Relaxed structures: Pm-3m PrHg(110) on Fd-3m MgCu2(110)

3 cells of PrHg(110) on 2 of MgCu2(110), with [1-11] along [001]; the film is strained by +4.8% and +4.8% in the plane and −4.7% along its normal. The learned potential PET-MAD placed the film on the substrate, for up to three pairs of terminations. DFT then relaxed up to 6 Å on each side of the interface, with the rest of the substrate held and the rest of the film rigid, and the same atoms of each slab alone.

The interface (40 Cu, 15 Hg, 20 Mg and 15 Pr atoms), relaxed in r2SCAN+rVV10:
90
Lattice="0 6.9397 0 -9.8142 0 0 0 0 38.4" pbc="T T F"
Cu -8.587 0.869 7.731
Cu -6.133 0.869 7.732
Cu -3.679 0.869 7.731
Cu -1.226 0.869 7.732
Mg -7.363 3.375 7.653
Mg -2.456 3.375 7.653
Mg -4.91 5.298 7.651
Mg -0.003 5.298 7.651
Cu -4.908 2.699 8.659
Cu -0.001 2.699 8.659
Cu -7.362 5.976 8.657
Cu -2.455 5.976 8.657
Mg -4.907 0.021 10.046
Mg 0 0.021 10.046
Mg -7.36 1.711 10.048
Mg -2.453 1.711 10.048
Cu -8.589 4.339 9.992
Cu -6.136 4.338 9.99
Cu -3.682 4.339 9.992
Cu -1.228 4.338 9.99
Cu -4.908 2.602 11.178
Cu -0.001 2.602 11.178
Cu -7.361 6.073 11.178
Cu -2.454 6.073 11.178
Cu -8.588 0.868 12.408
Cu -6.134 0.868 12.408
Cu -3.68 0.868 12.408
Cu -1.227 0.868 12.408
Mg -7.361 3.47 12.408
Mg -2.454 3.47 12.408
Mg -4.907 5.205 12.408
Mg 0 5.205 12.408
Cu -0.006 2.629 13.605
Cu -7.349 6.075 13.637
Cu -2.483 6.069 13.635
Cu -4.924 2.589 13.672
Mg -0.013 0.024 14.812
Cu -1.252 4.343 14.845
Mg -7.349 1.748 14.893
Mg -2.475 1.738 14.86
Cu -8.579 4.338 14.85
Cu -6.138 4.337 14.903
Cu -3.7 4.319 14.901
Mg -4.924 6.923 14.886
Cu -0.041 2.58 16.015
Cu -7.339 6.088 16.096
Cu -2.498 6.066 16.072
Cu -4.929 2.633 16.176
Mg -9.805 5.22 17.139
Cu -8.609 0.886 17.23
Cu -3.702 0.848 17.295
Cu -1.25 0.815 17.285
Mg -7.381 3.488 17.344
Cu -6.135 0.863 17.422
Mg -2.445 3.328 17.358
Mg -4.908 5.295 17.463
Cu -9.778 2.674 18.394
Cu -2.216 5.756 18.459
Cu -7.662 6.059 18.525
Cu -4.946 2.746 18.63
Hg -0.461 0.612 19.956
Pr -7.237 1.582 20.134
Pr -3.709 0.385 20.196
Hg -3.045 3.747 20.18
Hg -6.304 4.76 20.2
Pr -9.79 4.547 20.42
Pr -1.434 1.806 22.768
Pr -4.842 3.816 22.758
Hg -1.962 5.393 22.79
Pr -8.032 6.298 22.797
Hg -8.211 3.03 22.89
Hg -5.078 0.444 22.959
Hg -0.048 0.702 25.408
Pr -6.591 1.859 25.408
Hg -3.319 3.015 25.408
Pr -0.048 4.172 25.408
Hg -6.591 5.329 25.408
Pr -3.319 6.485 25.408
Hg -4.952 0.708 28.102
Pr -1.668 1.863 28.051
Hg -8.223 3.021 28.102
Pr -4.939 4.176 28.051
Hg -1.68 5.334 28.102
Pr -8.21 6.489 28.051
Pr -6.585 1.86 30.635
Pr -0.042 4.173 30.635
Pr -3.313 6.486 30.635
Hg -0.042 0.699 30.663
Hg -3.314 3.012 30.663
Hg -6.585 5.325 30.663

The strained slab of Pm-3m PrHg(110) alone (15 Hg and 15 Pr atoms), relaxed in r2SCAN+rVV10:
30
Lattice="0 6.9397 0 -9.8142 0 0 0 0 24" pbc="T T F"
Hg -0.123 0.685 6.894
Pr -6.668 1.842 6.943
Hg -3.394 2.998 6.894
Pr -0.125 4.155 6.943
Hg -6.665 5.311 6.894
Pr -3.397 6.468 6.943
Hg -5.029 0.689 9.386
Pr -1.757 1.841 9.437
Hg -8.3 3.002 9.386
Pr -5.029 4.154 9.437
Hg -1.758 5.316 9.386
Pr -8.3 6.467 9.437
Hg -0.126 0.684 11.997
Pr -6.669 1.84 11.997
Hg -3.397 2.997 11.997
Pr -0.126 4.154 11.997
Hg -6.669 5.31 11.997
Pr -3.397 6.467 11.997
Pr -1.746 1.844 14.641
Pr -5.017 4.157 14.641
Pr -8.288 6.471 14.641
Hg -5.03 0.689 14.692
Hg -8.301 3.002 14.692
Hg -1.758 5.316 14.692
Pr -6.663 1.841 17.225
Pr -0.12 4.154 17.225
Pr -3.391 6.468 17.225
Hg -0.12 0.68 17.252
Hg -3.392 2.993 17.252
Hg -6.663 5.306 17.252

The interface (40 Cu, 15 Hg, 20 Mg and 15 Pr atoms), relaxed in r2SCAN+rVV10:
90
Lattice="0 6.9397 0 -9.8142 0 0 0 0 38.4" pbc="T T F"
Cu -7.363 6.178 7.214
Cu -2.455 6.178 7.214
Mg -7.362 1.793 8.277
Mg -2.455 1.793 8.277
Cu -8.585 4.333 8.349
Cu -6.133 4.334 8.349
Cu -3.678 4.333 8.349
Cu -1.226 4.334 8.349
Mg -4.909 6.864 8.267
Mg -0.002 6.864 8.267
Cu -4.908 2.546 9.383
Cu -0.001 2.546 9.383
Cu -7.361 6.081 9.528
Cu -2.454 6.081 9.528
Cu -8.594 0.878 10.703
Cu -6.13 0.88 10.705
Cu -3.687 0.878 10.703
Cu -1.223 0.88 10.705
Mg -7.36 3.46 10.721
Mg -2.453 3.46 10.721
Mg -4.907 5.184 10.741
Mg 0 5.184 10.741
Cu -4.907 2.612 11.894
Cu 0 2.612 11.894
Cu -7.362 6.087 11.932
Cu -2.455 6.087 11.932
Mg -4.907 0 13.129
Mg 0 0 13.129
Mg -7.361 1.735 13.129
Mg -2.454 1.735 13.129
Cu -8.588 4.337 13.129
Cu -6.134 4.337 13.129
Cu -3.68 4.337 13.129
Cu -1.227 4.337 13.129
Cu -9.81 2.618 14.386
Cu -4.915 2.592 14.361
Cu -7.347 6.089 14.352
Cu -2.473 6.068 14.373
Cu -8.59 0.882 15.582
Cu -6.132 0.872 15.626
Cu -3.7 0.879 15.607
Cu -1.232 0.879 15.562
Mg -7.365 3.454 15.607
Mg -2.443 3.474 15.553
Mg -9.805 5.165 15.572
Mg -4.925 5.214 15.563
Cu -7.367 6.036 16.767
Cu -2.405 6.141 16.822
Cu -0.065 2.55 16.903
Cu -4.932 2.616 16.857
Cu -3.645 4.397 17.834
Mg -9.78 6.889 17.919
Mg -7.361 1.766 18.029
Mg -2.547 1.846 17.978
Cu -8.61 4.231 18.032
Cu -6.099 4.354 18.047
Cu -1.239 4.34 18.113
Mg -4.905 6.848 18.12
Cu -7.52 6.091 19.143
Cu -2.251 6.35 19.234
Pr -0.264 2.388 20.365
Hg -7.059 3.726 20.49
Pr -3.886 4.384 20.603
Hg -0.032 5.701 20.6
Hg -3.522 1.152 20.695
Pr -6.641 0.639 21.19
Pr -1.885 6.742 23.08
Hg -1.726 3.316 23.155
Pr -8.333 4.623 23.244
Hg -8.829 1.138 23.306
Hg -5.074 5.858 23.335
Pr -4.93 2.518 23.396
Pr -6.739 0.134 25.842
Hg -3.468 1.29 25.842
Pr -0.196 2.447 25.842
Hg -6.739 3.604 25.842
Pr -3.468 4.76 25.842
Hg -0.196 5.917 25.842
Pr -1.816 0.138 28.486
Hg -8.371 1.296 28.537
Pr -5.087 2.451 28.486
Hg -1.829 3.609 28.537
Pr -8.359 4.764 28.486
Hg -5.1 5.923 28.537
Pr -6.733 0.135 31.07
Hg -3.462 1.287 31.097
Pr -0.19 2.448 31.07
Hg -6.733 3.6 31.097
Pr -3.461 4.761 31.07
Hg -0.191 5.913 31.097

The interface (40 Cu, 15 Hg, 20 Mg and 15 Pr atoms), relaxed in r2SCAN+rVV10:
90
Lattice="0 6.9397 0 -9.8142 0 0 0 0 38.4" pbc="T T F"
Cu -9.813 2.476 7.35
Cu -4.905 2.476 7.35
Cu -7.367 6.202 7.351
Cu -2.46 6.202 7.351
Mg -7.362 1.786 8.409
Mg -2.455 1.786 8.409
Cu -6.136 4.337 8.45
Cu -1.229 4.337 8.45
Mg -4.909 6.888 8.406
Mg -0.002 6.888 8.406
Cu -8.588 4.339 8.453
Cu -3.681 4.339 8.453
Cu -4.908 2.605 9.677
Cu -0.001 2.605 9.677
Cu -7.36 6.072 9.678
Cu -2.453 6.072 9.678
Cu -8.588 0.868 10.887
Cu -6.134 0.869 10.889
Cu -3.681 0.868 10.887
Cu -1.227 0.869 10.889
Mg -7.362 3.47 10.897
Mg -2.455 3.47 10.897
Mg -4.908 5.202 10.898
Mg -0.001 5.202 10.898
Cu -4.908 2.599 12.103
Cu 0 2.599 12.103
Cu -7.362 6.076 12.103
Cu -2.455 6.076 12.103
Mg -4.907 0 13.314
Mg 0 0 13.314
Mg -7.361 1.735 13.314
Mg -2.454 1.735 13.314
Cu -8.588 4.337 13.314
Cu -6.134 4.337 13.314
Cu -3.68 4.337 13.314
Cu -1.227 4.337 13.314
Cu -4.891 2.622 14.588
Cu -0.011 2.59 14.553
Cu -7.353 6.085 14.55
Cu -2.467 6.054 14.587
Mg -7.32 3.486 15.675
Mg -0.043 5.194 15.68
Cu -1.238 0.841 15.779
Cu -8.588 0.868 15.758
Cu -6.123 0.892 15.771
Cu -3.68 0.866 15.773
Mg -2.472 3.505 15.785
Mg -4.887 5.17 15.782
Cu -0.068 2.553 17.027
Cu -7.295 6.122 17.023
Cu -4.899 2.562 17.139
Cu -2.459 6.109 17.144
Cu -8.589 4.339 17.821
Mg -7.421 1.826 18.085
Mg -2.474 1.804 18.119
Mg -9.745 6.857 18.105
Mg -4.893 6.868 18.117
Cu -6.178 4.304 18.255
Cu -1.183 4.367 18.266
Cu -3.682 4.335 18.401
Pr -5.165 2.271 20.525
Pr -2.231 6.355 20.515
Hg -8.524 0.839 20.594
Hg -1.96 3.067 20.591
Pr -8.602 4.312 20.555
Hg -5.422 5.562 20.584
Hg -3.769 0.734 23.126
Pr -0.489 1.837 23.128
Hg -7.082 2.995 23.169
Pr -3.731 4.232 23.228
Hg -0.498 5.297 23.178
Pr -6.961 6.571 23.158
Hg -8.594 0.823 25.711
Pr -5.323 1.98 25.711
Hg -2.051 3.137 25.711
Pr -8.594 4.293 25.711
Hg -5.323 5.45 25.711
Pr -2.051 6.606 25.711
Hg -3.684 0.829 28.406
Pr -0.399 1.984 28.355
Hg -6.955 3.142 28.406
Pr -3.671 4.297 28.355
Hg -0.412 5.455 28.406
Pr -6.942 6.611 28.355
Pr -5.316 1.981 30.938
Pr -8.588 4.294 30.938
Pr -2.045 6.607 30.938
Hg -8.588 0.82 30.966
Hg -2.046 3.133 30.966
Hg -5.317 5.446 30.966
